Relaxed structures: Fm-3m ScN(100) on Ia-3 La2O3(110)

9 cells of ScN(100) on 1 of La2O3(110), with [011] along [1-1-1]; the film is strained by +2.8% and −3.1% in the plane and +0.3% along its normal. The learned potential PET-MAD placed the film on the substrate, for up to three pairs of terminations. DFT then relaxed up to 6 Å on each side of the interface, with the rest of the substrate held and the rest of the film rigid, and the same atoms of each slab alone.

The interface (40 La, 90 N, 60 O and 90 Sc atoms), relaxed in r2SCAN+rVV10:
280
Lattice="9.8162 0 0 -3.2721 9.2548 0 0 0 53.76" pbc="T T F"
La 1.867 5.608 6.504
O 5.573 0.933 6.555
O 5.866 8.563 6.601
La 4.71 3.201 6.744
O 4.21 5.542 6.687
La -1.835 7.83 6.712
O -0.43 5.976 6.795
La 7.859 1.274 6.907
O 2.182 3.456 6.908
O 6.941 3.511 7.002
O -0.828 9.176 8.22
La 4.751 7.072 8.302
O 2.235 6.875 8.385
O -0.577 2.401 8.53
La -1.573 4.601 8.525
O 7.155 6.83 8.626
La 1.604 9.248 8.576
La 1.767 2.192 8.838
O 7.274 0.117 8.872
O 4.268 2.349 8.857
O 7.106 3.474 10.448
O 4.337 5.976 10.438
La -1.453 7.955 10.416
La 8.341 1.429 10.614
O -0.543 5.659 10.559
La 1.822 6.041 10.615
O 2.224 3.686 10.687
O 0.886 0.883 10.765
La 4.739 3.617 10.823
O 0.866 8.359 10.75
O 4.167 9.246 12.295
La 7.994 4.759 12.367
O -2.488 7.166 12.384
O 4.056 2.019 12.506
La 1.636 2.314 12.595
La 4.908 6.941 12.595
O -0.784 2.609 12.685
O 2.488 6.716 12.806
La 1.822 9.123 12.824
O 5.649 4.636 12.895
La 8.367 1.025 14.371
O 2.377 3.726 14.441
O 1.041 0.953 14.531
O -0.895 5.52 14.456
La 4.722 3.207 14.599
La -1.823 7.834 14.599
O 5.503 7.937 14.742
O 0.551 8.241 14.667
O 5.993 1.169 14.756
La 1.45 5.916 14.827
O 5.76 4.558 16.302
O 8.775 2.271 16.392
La 1.45 2.446 16.374
O 2.721 7.071 16.513
La 4.908 0 16.603
La -1.636 4.627 16.603
O 3.823 2.184 16.692
La 5.095 6.809 16.831
O -2.231 6.984 16.813
O 0.784 4.697 16.903
La 5.095 3.339 18.378
O 0.551 8.085 18.449
O 5.993 1.014 18.538
O 1.041 1.318 18.464
La 8.367 1.421 18.606
La 1.822 6.048 18.606
O 7.439 3.735 18.749
O 5.503 8.302 18.674
O 4.167 5.529 18.764
La -1.823 8.23 18.835
O 0.852 4.599 20.242
La 4.729 0.151 20.405
O 4.095 2.534 20.42
O 7.324 6.627 20.511
La 1.651 2.324 20.553
La 4.908 6.958 20.604
O 2.511 7.264 20.656
La -1.452 4.446 20.82
O 9.023 2.049 20.876
O -0.919 9.24 20.914
La 1.877 5.658 22.346
O 5.673 0.938 22.533
O 4.361 5.563 22.456
O 2.234 3.298 22.637
La -1.805 7.782 22.596
O 5.681 8.352 22.601
La 4.721 3.249 22.706
O -0.512 5.809 22.697
O 7.167 3.579 22.792
La 8.006 1.298 23.037
O 2.344 7.013 24.109
O -0.68 9.089 24.103
La 4.716 7.101 24.384
La 1.798 1.925 24.504
La -1.435 4.647 24.492
La 1.647 9.161 24.541
O -0.434 2.547 24.696
O 7.198 0.027 24.95
O 3.969 2.532 24.866
O 6.856 6.294 24.911
Sc 3.657 2.952 26.982
N 1.814 1.401 27.089
N -1.431 4.496 27.099
Sc 6.743 6.08 27.064
Sc 3.593 9.162 27.144
N 5.172 1.365 27.229
Sc 0.141 2.935 27.183
N 1.828 4.503 27.162
N 5.128 4.501 27.205
N 1.808 7.612 27.219
N 5.106 7.554 27.16
Sc 6.768 2.923 27.285
Sc 3.41 6.025 27.277
Sc 0.243 6.075 27.293
N -1.4 7.598 27.311
Sc -3.048 9.123 27.275
Sc 0.158 9.099 27.341
N 8.403 1.415 27.359
Sc 1.866 1.448 29.422
Sc 5.12 1.411 29.416
N 3.491 2.94 29.419
N 0.223 2.959 29.408
N 6.754 2.966 29.408
Sc -1.437 4.511 29.432
Sc 1.857 4.457 29.392
Sc 5.124 4.496 29.396
N 0.215 6.025 29.414
N 3.473 6.035 29.391
N 6.757 6.031 29.439
Sc -1.458 7.563 29.445
Sc 1.877 7.603 29.44
Sc 5.12 7.572 29.42
N -3.057 9.115 29.416
N 0.206 9.141 29.435
Sc 8.4 1.402 29.454
N 3.501 9.104 29.46
N 1.845 1.409 31.654
N 5.128 1.413 31.674
N 8.398 1.414 31.691
Sc 0.214 2.956 31.666
Sc 3.495 2.955 31.655
Sc 6.754 2.951 31.678
N -1.421 4.49 31.652
N 1.854 4.498 31.662
N 5.115 4.495 31.668
Sc 0.223 6.036 31.665
Sc 3.484 6.029 31.674
Sc 6.746 6.035 31.662
N -1.418 7.583 31.684
N 1.844 7.575 31.665
N 5.123 7.571 31.666
Sc -3.054 9.123 31.677
Sc 0.209 9.122 31.675
Sc 3.49 9.124 31.664
Sc 1.85 1.409 33.908
Sc 5.122 1.409 33.908
Sc 8.395 1.409 33.908
N 0.214 2.951 33.908
N 3.486 2.951 33.908
N 6.758 2.951 33.908
Sc -1.422 4.494 33.908
Sc 1.85 4.494 33.908
Sc 5.122 4.494 33.908
N 0.214 6.036 33.908
N 3.486 6.036 33.908
N 6.758 6.036 33.908
Sc -1.422 7.579 33.908
Sc 1.85 7.579 33.908
Sc 5.122 7.579 33.908
N -3.058 9.121 33.908
N 0.214 9.121 33.908
N 3.486 9.121 33.908
N 1.85 1.409 36.166
N 5.122 1.409 36.166
N 8.395 1.409 36.166
Sc 0.214 2.951 36.166
Sc 3.486 2.951 36.166
Sc 6.758 2.951 36.166
N -1.422 4.494 36.166
N 1.85 4.494 36.166
N 5.122 4.494 36.166
Sc 0.214 6.036 36.166
Sc 3.486 6.036 36.166
Sc 6.758 6.036 36.166
N -1.422 7.579 36.166
N 1.85 7.579 36.166
N 5.122 7.579 36.166
Sc -3.058 9.121 36.166
Sc 0.214 9.121 36.166
Sc 3.486 9.121 36.166
Sc 1.85 1.409 38.424
Sc 5.122 1.409 38.424
Sc 8.395 1.409 38.424
N 0.214 2.951 38.424
N 3.486 2.951 38.424
N 6.758 2.951 38.424
Sc -1.422 4.494 38.424
Sc 1.85 4.494 38.424
Sc 5.122 4.494 38.424
N 0.214 6.036 38.424
N 3.486 6.036 38.424
N 6.758 6.036 38.424
Sc -1.422 7.579 38.424
Sc 1.85 7.579 38.424
Sc 5.122 7.579 38.424
N -3.058 9.121 38.424
N 0.214 9.121 38.424
N 3.486 9.121 38.424
N 1.85 1.409 40.681
N 5.122 1.409 40.681
N 8.395 1.409 40.681
Sc 0.214 2.951 40.681
Sc 3.486 2.951 40.681
Sc 6.758 2.951 40.681
N -1.422 4.494 40.681
N 1.85 4.494 40.681
N 5.122 4.494 40.681
Sc 0.214 6.036 40.681
Sc 3.486 6.036 40.681
Sc 6.758 6.036 40.681
N -1.422 7.579 40.681
N 1.85 7.579 40.681
N 5.122 7.579 40.681
Sc -3.058 9.121 40.681
Sc 0.214 9.121 40.681
Sc 3.486 9.121 40.681
Sc 1.85 1.409 42.939
Sc 5.122 1.409 42.939
Sc 8.395 1.409 42.939
N 0.214 2.951 42.939
N 3.486 2.951 42.939
N 6.758 2.951 42.939
Sc -1.422 4.494 42.939
Sc 1.85 4.494 42.939
Sc 5.122 4.494 42.939
N 0.214 6.036 42.939
N 3.486 6.036 42.939
N 6.758 6.036 42.939
Sc -1.422 7.579 42.939
Sc 1.85 7.579 42.939
Sc 5.122 7.579 42.939
N -3.058 9.121 42.939
N 0.214 9.121 42.939
N 3.486 9.121 42.939
N 1.85 1.408 45.173
N 5.122 1.408 45.173
N 8.394 1.408 45.173
Sc 0.213 2.954 45.157
Sc 3.485 2.954 45.157
Sc 6.757 2.954 45.157
N -1.422 4.493 45.173
N 1.85 4.493 45.173
N 5.122 4.493 45.173
Sc 0.213 6.039 45.157
Sc 3.485 6.039 45.157
Sc 6.757 6.039 45.157
N -1.422 7.578 45.173
N 1.85 7.578 45.173
N 5.122 7.578 45.173
Sc -3.059 9.124 45.157
Sc 0.213 9.124 45.157
Sc 3.485 9.124 45.157
Sc 1.848 1.409 47.33
Sc 5.12 1.409 47.33
Sc 8.392 1.409 47.33
Sc -1.424 4.494 47.33
Sc 1.848 4.494 47.33
Sc 5.12 4.494 47.33
Sc -1.424 7.579 47.33
Sc 1.848 7.579 47.33
Sc 5.12 7.579 47.33
N 0.213 2.952 47.358
N 3.486 2.952 47.358
N 6.758 2.952 47.358
N 0.213 6.037 47.358
N 3.486 6.037 47.358
N 6.758 6.037 47.358
N -3.059 9.121 47.358
N 0.213 9.121 47.358
N 3.486 9.121 47.358

The strained slab of Fm-3m ScN(100) alone (90 N and 90 Sc atoms), relaxed in r2SCAN+rVV10:
180
Lattice="9.8162 0 0 -3.2721 9.2548 0 0 0 33.6" pbc="T T F"
N 1.855 1.405 6.727
N 5.127 1.405 6.727
N 8.399 1.405 6.727
Sc 0.218 2.948 6.733
Sc 3.491 2.948 6.733
Sc 6.763 2.948 6.733
N -1.418 4.49 6.727
N 1.855 4.49 6.727
N 5.127 4.49 6.727
Sc 0.219 6.033 6.733
Sc 3.491 6.033 6.733
Sc 6.763 6.033 6.733
N -1.417 7.575 6.727
N 1.855 7.575 6.727
N 5.127 7.575 6.727
Sc -3.054 9.118 6.733
Sc 0.218 9.118 6.733
Sc 3.49 9.118 6.733
Sc 1.855 1.405 8.914
Sc 5.127 1.405 8.914
Sc 8.399 1.405 8.914
N 0.218 2.948 8.907
N 3.491 2.948 8.907
N 6.763 2.948 8.907
Sc -1.418 4.49 8.914
Sc 1.855 4.49 8.914
Sc 5.127 4.49 8.914
N 0.219 6.033 8.907
N 3.491 6.033 8.907
N 6.763 6.033 8.907
Sc -1.418 7.575 8.914
Sc 1.855 7.575 8.914
Sc 5.127 7.575 8.914
N -3.054 9.118 8.907
N 0.218 9.118 8.907
N 3.491 9.118 8.907
N 1.855 1.405 11.158
N 5.127 1.405 11.158
N 8.399 1.405 11.158
Sc 0.218 2.948 11.158
Sc 3.49 2.948 11.158
Sc 6.763 2.948 11.158
N -1.417 4.49 11.158
N 1.855 4.49 11.158
N 5.127 4.49 11.158
Sc 0.218 6.033 11.158
Sc 3.49 6.033 11.158
Sc 6.763 6.033 11.158
N -1.418 7.575 11.158
N 1.855 7.575 11.158
N 5.127 7.575 11.158
Sc -3.054 9.118 11.158
Sc 0.218 9.118 11.158
Sc 3.49 9.118 11.159
Sc 1.855 1.405 13.394
Sc 5.127 1.405 13.394
Sc 8.399 1.405 13.394
N 0.219 2.948 13.394
N 3.491 2.948 13.394
N 6.763 2.948 13.394
Sc -1.418 4.49 13.394
Sc 1.855 4.49 13.394
Sc 5.127 4.49 13.394
N 0.218 6.033 13.394
N 3.491 6.033 13.394
N 6.763 6.033 13.394
Sc -1.417 7.575 13.394
Sc 1.855 7.575 13.394
Sc 5.127 7.575 13.394
N -3.054 9.118 13.394
N 0.218 9.118 13.394
N 3.491 9.118 13.394
N 1.855 1.405 15.652
N 5.127 1.405 15.652
N 8.399 1.405 15.652
Sc 0.219 2.948 15.652
Sc 3.491 2.948 15.652
Sc 6.763 2.948 15.652
N -1.418 4.49 15.652
N 1.855 4.49 15.652
N 5.127 4.49 15.652
Sc 0.218 6.033 15.652
Sc 3.491 6.033 15.652
Sc 6.763 6.033 15.652
N -1.417 7.575 15.652
N 1.855 7.575 15.652
N 5.127 7.575 15.652
Sc -3.054 9.118 15.652
Sc 0.218 9.118 15.652
Sc 3.491 9.118 15.652
Sc 1.855 1.405 17.909
Sc 5.127 1.405 17.909
Sc 8.399 1.405 17.909
N 0.219 2.948 17.909
N 3.491 2.948 17.909
N 6.763 2.948 17.909
Sc -1.418 4.49 17.909
Sc 1.855 4.49 17.909
Sc 5.127 4.49 17.909
N 0.218 6.033 17.909
N 3.491 6.033 17.909
N 6.763 6.033 17.909
Sc -1.417 7.575 17.909
Sc 1.855 7.575 17.909
Sc 5.127 7.575 17.909
N -3.054 9.118 17.909
N 0.218 9.118 17.909
N 3.491 9.118 17.909
N 1.855 1.405 20.167
N 5.127 1.405 20.167
N 8.399 1.405 20.167
Sc 0.219 2.948 20.167
Sc 3.491 2.948 20.167
Sc 6.763 2.948 20.167
N -1.418 4.49 20.167
N 1.855 4.49 20.167
N 5.127 4.49 20.167
Sc 0.218 6.033 20.167
Sc 3.491 6.033 20.167
Sc 6.763 6.033 20.167
N -1.417 7.575 20.167
N 1.855 7.575 20.167
N 5.127 7.575 20.167
Sc -3.054 9.118 20.167
Sc 0.218 9.118 20.167
Sc 3.491 9.118 20.167
Sc 1.855 1.405 22.425
Sc 5.127 1.405 22.425
Sc 8.399 1.405 22.425
N 0.219 2.948 22.425
N 3.491 2.948 22.425
N 6.763 2.948 22.425
Sc -1.418 4.49 22.425
Sc 1.855 4.49 22.425
Sc 5.127 4.49 22.425
N 0.218 6.033 22.425
N 3.491 6.033 22.425
N 6.763 6.033 22.425
Sc -1.417 7.575 22.425
Sc 1.855 7.575 22.425
Sc 5.127 7.575 22.425
N -3.054 9.118 22.425
N 0.218 9.118 22.425
N 3.491 9.118 22.425
Sc 0.217 2.951 24.643
Sc 3.489 2.951 24.643
Sc 6.761 2.951 24.643
Sc 0.217 6.036 24.643
Sc 3.489 6.036 24.643
Sc 6.761 6.036 24.643
Sc -3.055 9.121 24.643
Sc 0.217 9.121 24.643
Sc 3.489 9.121 24.643
N 1.854 1.405 24.659
N 5.126 1.405 24.659
N 8.399 1.405 24.659
N -1.418 4.49 24.659
N 1.854 4.49 24.659
N 5.126 4.49 24.659
N -1.418 7.575 24.659
N 1.854 7.575 24.659
N 5.126 7.575 24.659
Sc 1.852 1.406 26.816
Sc 5.124 1.406 26.816
Sc 8.396 1.406 26.816
N 0.218 2.948 26.844
N 3.49 2.948 26.844
N 6.762 2.948 26.844
Sc -1.42 4.491 26.816
Sc 1.852 4.491 26.816
Sc 5.125 4.491 26.816
N 0.218 6.033 26.844
N 3.49 6.033 26.844
N 6.762 6.033 26.844
Sc -1.42 7.576 26.816
Sc 1.852 7.576 26.816
Sc 5.125 7.576 26.816
N -3.054 9.118 26.844
N 0.218 9.118 26.844
N 3.49 9.118 26.844

The interface (40 La, 90 N, 60 O and 90 Sc atoms), relaxed in r2SCAN+rVV10:
280
Lattice="9.8162 0 0 -3.2721 9.2548 0 0 0 53.76" pbc="T T F"
O 0.89 4.561 6.522
La 4.711 0.272 6.579
O 4.1 2.507 6.591
O 7.115 6.402 6.722
La 1.665 2.4 6.81
La 4.948 6.988 6.783
O 2.652 7.501 6.802
La -1.365 4.477 6.969
O 2.568 0.045 7.134
O -0.659 2.122 7.06
La 1.816 5.771 8.299
O 4.325 5.663 8.506
O 5.628 8.332 8.466
O 5.627 0.937 8.552
La -1.796 7.83 8.589
La 4.753 3.272 8.686
O 2.262 3.368 8.83
O 7.13 3.611 8.781
O -0.551 5.779 8.783
La 8.031 1.32 8.896
O 2.236 6.903 10.445
O -0.788 9.168 10.38
La 4.723 7.082 10.478
O -0.532 2.456 10.603
La 4.898 0.006 10.683
La -1.616 4.638 10.683
O 7.094 6.813 10.733
La 1.826 2.185 10.894
O 4.312 2.358 10.893
O 7.343 0.053 10.976
La -1.45 7.966 12.435
O 7.095 3.458 12.505
O 4.314 5.945 12.52
O -0.551 5.642 12.595
La 8.367 1.421 12.663
O 2.231 3.675 12.731
La 1.822 6.048 12.663
O 0.895 0.901 12.82
O 0.895 8.362 12.806
La 4.722 3.602 12.891
La 7.994 4.759 14.438
O 4.167 9.246 14.367
O -2.488 7.166 14.456
O 4.056 2.019 14.577
La 1.636 2.314 14.667
La 4.908 6.941 14.667
O -0.784 2.609 14.756
O 2.488 6.716 14.877
La 1.822 9.123 14.895
O 5.649 4.636 14.967
La 8.367 1.025 16.442
O 2.377 3.726 16.513
O -0.895 5.52 16.528
O 1.041 0.953 16.602
La 4.722 3.207 16.67
La -1.823 7.834 16.67
O 0.551 8.241 16.738
O 5.993 1.169 16.828
O 5.503 7.937 16.813
La 1.45 5.916 16.899
La 1.45 2.446 18.446
O 5.76 4.558 18.374
O 8.775 2.271 18.463
O 2.721 7.071 18.585
La 4.908 0 18.674
La -1.636 4.627 18.674
O 3.823 2.184 18.764
La 5.095 6.809 18.902
O -2.231 6.984 18.885
O 0.784 4.697 18.974
O 1.052 1.292 20.51
La 5.102 3.346 20.468
O 0.547 8.065 20.518
O 6.003 0.998 20.635
La 8.365 1.423 20.628
La 1.839 6.032 20.678
O 5.503 8.312 20.748
O 7.448 3.774 20.815
O 4.187 5.554 20.84
La -1.843 8.225 20.87
O 4.026 2.447 22.407
La 4.721 0.054 22.473
O 0.916 4.608 22.464
O 7.283 6.691 22.649
La 1.625 2.27 22.694
O 2.435 7.183 22.737
O -0.749 2.135 22.785
La 4.834 6.958 22.767
O 2.395 0.002 22.951
La -1.509 4.508 22.958
O 4.167 5.345 24.159
O 6.926 3.388 24.397
La 1.78 5.514 24.415
La 7.85 1.233 24.579
La 4.641 3.159 24.558
La -1.801 7.86 24.552
O 5.74 0.476 24.68
O 5.866 8.542 24.795
O 2.307 3.181 24.854
O -0.553 5.902 24.878
Sc 2.587 9.143 26.909
N 7.693 1.43 27.086
Sc 2.613 2.958 27.072
Sc -0.526 5.993 27.064
N -2.144 7.584 27.136
N 1.117 7.591 27.142
Sc 6.009 9.045 27.141
N 1.074 1.381 27.223
N 4.332 1.448 27.177
N 1.109 4.536 27.225
N 4.412 4.468 27.202
Sc 5.972 6.008 27.239
Sc -0.53 2.969 27.293
Sc 6.089 2.993 27.317
N 7.65 4.486 27.319
Sc 2.807 6.068 27.347
N 4.348 7.539 27.269
Sc -0.526 9.163 27.313
Sc 1.091 1.416 29.421
Sc 4.386 1.421 29.395
Sc 7.632 1.369 29.415
N -0.523 2.949 29.409
N 6.019 2.942 29.416
N 2.721 2.965 29.434
Sc 1.108 4.505 29.424
Sc 4.36 4.47 29.432
Sc 7.675 4.524 29.442
N 2.741 6.044 29.427
N 6.016 6.044 29.407
N -0.529 6.058 29.444
Sc -2.162 7.561 29.413
Sc 1.105 7.59 29.409
Sc 4.37 7.617 29.405
N -0.526 9.125 29.396
N 5.998 9.117 29.401
N 2.727 9.15 29.422
N 7.652 1.416 31.648
N 1.102 1.406 31.662
N 4.369 1.414 31.665
Sc -0.535 2.955 31.672
Sc 2.736 2.952 31.651
Sc 6.018 2.955 31.671
N 1.101 4.502 31.673
N 4.382 4.499 31.656
N 7.647 4.492 31.679
Sc -0.523 6.044 31.657
Sc 2.745 6.047 31.676
Sc 6.004 6.044 31.66
N -2.17 7.59 31.653
N 1.107 7.589 31.656
N 4.373 7.578 31.677
Sc -0.531 9.13 31.672
Sc 2.731 9.127 31.65
Sc 6.014 9.121 31.658
Sc 1.104 1.414 33.902
Sc 4.376 1.414 33.902
Sc 7.648 1.414 33.902
N -0.532 2.957 33.902
N 2.74 2.957 33.902
N 6.012 2.957 33.902
Sc 1.104 4.499 33.902
Sc 4.376 4.499 33.902
Sc 7.648 4.499 33.902
N -0.532 6.042 33.902
N 2.74 6.042 33.902
N 6.012 6.042 33.902
Sc -2.168 7.584 33.902
Sc 1.104 7.584 33.902
Sc 4.376 7.584 33.902
N -0.532 9.127 33.902
N 2.74 9.127 33.902
N 6.012 9.127 33.902
N 1.104 1.414 36.159
N 4.376 1.414 36.159
N 7.648 1.414 36.159
Sc -0.532 2.957 36.159
Sc 2.74 2.957 36.159
Sc 6.012 2.957 36.159
N 1.104 4.499 36.159
N 4.376 4.499 36.159
N 7.648 4.499 36.159
Sc -0.532 6.042 36.159
Sc 2.74 6.042 36.159
Sc 6.012 6.042 36.159
N -2.168 7.584 36.159
N 1.104 7.584 36.159
N 4.376 7.584 36.159
Sc -0.532 9.127 36.159
Sc 2.74 9.127 36.159
Sc 6.012 9.127 36.159
Sc 1.104 1.414 38.417
Sc 4.376 1.414 38.417
Sc 7.648 1.414 38.417
N -0.532 2.957 38.417
N 2.74 2.957 38.417
N 6.012 2.957 38.417
Sc 1.104 4.499 38.417
Sc 4.376 4.499 38.417
Sc 7.648 4.499 38.417
N -0.532 6.042 38.417
N 2.74 6.042 38.417
N 6.012 6.042 38.417
Sc -2.168 7.584 38.417
Sc 1.104 7.584 38.417
Sc 4.376 7.584 38.417
N -0.532 9.127 38.417
N 2.74 9.127 38.417
N 6.012 9.127 38.417
N 1.104 1.414 40.675
N 4.376 1.414 40.675
N 7.648 1.414 40.675
Sc -0.532 2.957 40.675
Sc 2.74 2.957 40.675
Sc 6.012 2.957 40.675
N 1.104 4.499 40.675
N 4.376 4.499 40.675
N 7.648 4.499 40.675
Sc -0.532 6.042 40.675
Sc 2.74 6.042 40.675
Sc 6.012 6.042 40.675
N -2.168 7.584 40.675
N 1.104 7.584 40.675
N 4.376 7.584 40.675
Sc -0.532 9.127 40.675
Sc 2.74 9.127 40.675
Sc 6.012 9.127 40.675
Sc 1.104 1.414 42.932
Sc 4.376 1.414 42.932
Sc 7.648 1.414 42.932
N -0.532 2.957 42.932
N 2.74 2.957 42.932
N 6.012 2.957 42.932
Sc 1.104 4.499 42.932
Sc 4.376 4.499 42.932
Sc 7.648 4.499 42.932
N -0.532 6.042 42.932
N 2.74 6.042 42.932
N 6.012 6.042 42.932
Sc -2.168 7.584 42.932
Sc 1.104 7.584 42.932
Sc 4.376 7.584 42.932
N -0.532 9.127 42.932
N 2.74 9.127 42.932
N 6.012 9.127 42.932
N 1.104 1.414 45.167
N 4.376 1.414 45.167
N 7.648 1.414 45.167
Sc -0.533 2.96 45.151
Sc 2.739 2.96 45.151
Sc 6.011 2.96 45.151
N 1.104 4.499 45.167
N 4.376 4.499 45.167
N 7.648 4.499 45.167
Sc -0.533 6.045 45.151
Sc 2.739 6.045 45.151
Sc 6.011 6.045 45.151
N -2.168 7.584 45.167
N 1.104 7.584 45.167
N 4.376 7.584 45.167
Sc -0.533 9.13 45.151
Sc 2.739 9.13 45.151
Sc 6.011 9.13 45.151
Sc 1.102 1.415 47.324
Sc 4.374 1.415 47.324
Sc 7.646 1.415 47.324
Sc 1.102 4.5 47.324
Sc 4.374 4.5 47.324
Sc 7.646 4.5 47.324
Sc -2.17 7.585 47.324
Sc 1.102 7.585 47.324
Sc 4.374 7.585 47.324
N -0.533 2.957 47.352
N 2.739 2.957 47.352
N 6.011 2.957 47.352
N -0.533 6.042 47.352
N 2.739 6.042 47.352
N 6.011 6.042 47.352
N -0.533 9.127 47.352
N 2.739 9.127 47.352
N 6.011 9.127 47.352
